Relaxed surfaces of Cu2SCl (P-4m2)

Miller indices refer to the conventional cell with roughly a = 3.6 Å, c = 5.7 Å. A slab's termination, or an adsorbate's site, needn't be the most stable one. Unless it was free, the lattice is the bulk crystal's, which may come from another functional.

A (001) slab (6 Cl, 12 Cu and 6 S atoms), relaxed in r2SCAN:
24
Lattice="5.0916 0 0 0 5.0916 0 0 0 31.2873" pbc="T T F"
Cl 2.546 0 6.969
Cu 3.482 0.936 8.759
Cu 1.61 4.155 8.759
S 0 0 9.914
S 2.546 2.546 9.914
Cu 1.231 1.315 11.175
Cu 3.861 3.776 11.175
Cl 2.546 0 12.766
Cl 0 2.546 12.802
Cu 3.792 1.246 14.39
Cu 1.3 3.846 14.39
S 0 0 15.644
S 2.546 2.546 15.644
Cu 1.246 1.3 16.897
Cu 3.846 3.792 16.897
Cl 2.546 0 18.486
Cl 0 2.546 18.522
Cu 3.776 1.231 20.112
Cu 1.315 3.861 20.112
S 0 0 21.373
S 2.546 2.546 21.373
Cu 0.936 1.61 22.528
Cu 4.155 3.482 22.528
Cl 0 2.546 24.318

A (001) slab (3 Cl, 6 Cu and 3 S atoms), relaxed in r2SCAN with the first 4 atoms held:
12
Lattice="3.6003 0 0 0 3.6003 0 0 0 29.6821" pbc="T T F"
Cl 1.8 1.8 12.786
Cu 1.8 0 14.391
S 0 0 15.644
Cu 0 1.8 16.896
Cl 1.8 1.8 7.282
Cu 1.8 0 8.615
S 0 0 9.94
Cu 0 1.8 11.18
Cl 1.8 1.8 18.525
Cu 1.8 0 20.085
S 0 0 21.37
Cu 0 1.8 22.397

A (102) slab (5 Cl, 10 Cu and 5 S atoms), relaxed in r2SCAN with the first 8 atoms held:
20
Lattice="3.6003 0 0 0 9.1934 0 0 0 24.2128" pbc="T T F"
Cu 1.8 7.152 10.29
Cl 1.8 0.367 10.428
S 0 3.554 11.547
Cu 0 1.365 11.685
Cu 1.8 4.332 12.528
Cl 1.8 6.74 12.666
S 0 0.734 13.785
Cu 0 7.738 13.923
S 0 0.148 6.496
Cu 1.8 1.063 7.338
Cu 0 7.709 7.83
Cl 1.8 3.212 8.135
Cu 0 4.036 9.382
S 0 6.272 9.392
Cl 1.8 3.837 14.898
Cu 1.8 1.238 14.956
Cu 0 5.091 15.376
S 0 7.085 16.081
Cu 1.8 8.243 16.541
Cl 1.8 1.139 17.215

A (100) slab (6 Cl, 12 Cu and 6 S atoms), relaxed in r2SCAN:
24
Lattice="6.7551 0 0 2.9175 6.0927 0 0 0 24.9409" pbc="T T F"
Cl 3.318 0.142 6.796
Cu 4.911 1.141 7.915
Cu 4.823 5.343 8.292
S 6.681 0.087 8.769
S 4.717 3.196 8.765
Cu 6.596 2.21 9.36
Cl 3.282 0.118 10.608
Cu 3.753 2.501 10.614
Cu 8.553 5.603 10.616
Cl 8.14 3.178 10.694
Cu 4.836 5.352 12.295
S 6.654 0.114 12.471
S 4.735 3.161 12.47
Cu 6.755 2.306 12.646
Cl 3.304 0.132 14.247
Cu 3.717 2.557 14.325
Cl 8.118 3.164 14.333
Cu 8.59 5.547 14.326
Cu 4.677 5.257 15.581
S 6.636 0.149 16.176
S 4.762 3.134 16.172
Cu 6.742 2.296 16.649
Cu 2.992 4.187 17.026
Cl 8.154 3.188 18.145

A (113) slab (14 Cl, 28 Cu and 14 S atoms), relaxed in r2SCAN with the first 22 atoms held:
56
Lattice="9.8732 0 0 -2.6257 9.8388 0 0 0 24.8176" pbc="T T F"
Cu 7.206 0.606 10.643
Cu 5.893 5.525 10.643
S 7.931 4.751 10.883
S 6.618 9.671 10.883
Cu 0.752 1.518 11.124
Cu -0.561 6.438 11.124
Cl 2.994 0.799 11.646
Cl 1.681 5.718 11.646
Cu 4.58 2.54 12.169
Cu 3.267 7.459 12.169
S 6.618 1.766 12.409
S 5.305 6.686 12.409
Cu 8 3.452 12.649
Cu 6.687 8.372 12.649
Cl 0.368 2.733 13.172
Cl -0.944 7.653 13.172
Cu 1.954 4.474 13.694
Cu 0.641 9.393 13.694
S 3.992 3.7 13.934
S 2.679 8.62 13.934
Cu 6.687 0.467 14.174
Cu 5.374 5.386 14.174
Cl 6.883 9.75 7.029
S 2.22 5.551 7.408
S 3.169 0.969 7.726
Cu 1.037 1.3 7.976
Cu 0.693 6.769 8.229
Cl 6.893 1.849 8.573
Cu 3.259 6.975 8.65
Cu 4.653 2.082 8.726
Cl 5.566 6.783 8.663
Cu 7.085 8.571 8.984
S 0.75 2.9 9.402
Cu 1.981 4.757 9.436
S -0.724 7.809 9.417
Cu 0.745 9.488 9.447
Cu 8.479 3.154 9.501
Cl 2.966 8.715 10.129
Cl 4.301 3.808 10.167
Cl 7.634 4.683 14.688
Cl 6.306 9.601 14.662
Cu 4.368 2.067 15.332
S 2.639 0.759 15.437
Cu 0.631 1.717 15.362
S 1.371 5.763 15.376
Cu -0.733 6.518 15.37
Cu 2.771 7.452 15.834
Cu 6.787 7.887 16.119
Cl 6.39 1.726 16.237
Cu 8.313 3.077 16.154
Cl 4.978 6.579 16.178
Cu 0.748 4.129 16.573
Cu 0.478 9.035 16.871
S -1.228 7.732 17.104
S 0.034 2.307 17.388
Cl 2.418 8.581 17.787
